Relaxed surfaces of Mg5LaSb9Se9S11 (P1)

Miller indices refer to the conventional cell with roughly a = 11.6 Å, b = 11.6 Å, c = 8.0 Å, alpha = 97.6°, beta = 97.5°, gamma = 114.0°. A slab's termination, or an adsorbate's site, needn't be the most stable one. Unless it was free, the lattice is the bulk crystal's, which may come from another functional.

A (001) slab (2 La, 10 Mg, 22 S, 18 Sb and 18 Se atoms), relaxed in r2SCAN with the first 20 atoms held:
70
Lattice="11.6226 0 0 -4.7296 10.6205 0 0 0 28.72" pbc="T T F"
Sb 3.011 1.059 12.239
Sb -0.259 3.17 12.249
Sb 1.502 9.528 12.329
Sb 8.087 5.229 12.361
La 5.01 7.755 12.436
Se 0.433 0.663 12.99
Se 8.827 2.749 13.007
S 2.232 7.249 12.953
Se -1.063 9.189 13.001
Se 5.607 4.879 13.09
Se 5.228 8.087 15.63
Se 3.52 1.867 15.67
Se 0.244 4.009 15.688
Se 8.525 6.045 15.727
Se 2.015 10.258 15.711
Sb 0.973 1.547 16.415
Sb -0.549 9.988 16.427
Sb 9.323 3.599 16.451
Sb 5.925 5.559 16.477
Sb 2.63 7.69 16.461
Se 4.611 3.508 7.841
Se 7.845 1.279 7.889
Se 1.327 5.666 7.868
Se -2.029 7.701 7.9
Se 6.311 9.723 7.867
Sb 5.29 1.018 8.586
Sb 2.068 3.216 8.576
Sb -1.22 5.274 8.607
Sb 7.005 7.268 8.69
Sb 3.781 9.368 8.671
S 4.37 6.726 9.932
S 2.522 0.308 9.962
S -0.752 2.433 9.968
S 7.621 4.575 10.033
S 1.065 8.841 10.007
Mg 0.004 0.009 10.336
Mg 8.305 2.093 10.398
Mg 5.061 4.263 10.443
Mg -1.478 8.447 10.406
Mg 1.834 6.39 10.5
S 5.72 1.746 10.875
S 2.512 3.88 10.889
S -0.741 5.954 10.901
S 4.313 10.198 10.936
S 7.545 8.097 10.952
S 3.261 5.046 17.651
S 9.786 0.79 17.808
S -0.007 7.208 17.831
S -3.287 9.286 17.804
S 6.541 2.947 17.866
Mg 5.813 8.98 18.199
Mg 7.209 0.431 18.258
Mg 3.971 2.577 18.331
Mg -2.581 6.783 18.273
Mg 0.714 4.716 18.357
S 4.651 0.105 18.727
S 1.43 2.242 18.739
S -1.819 4.326 18.748
S 6.445 6.471 18.748
S 3.244 8.544 18.715
Sb 10.264 1.494 20.09
La 3.881 6.04 20.079
Sb -2.821 10.009 20.082
Sb 6.997 3.551 20.203
Sb 0.395 7.859 20.161
S 1.158 5.598 20.759
Se -2.157 7.534 20.847
Se 6.237 9.628 20.833
Se 7.737 1.084 20.851
Se 4.526 3.266 20.929
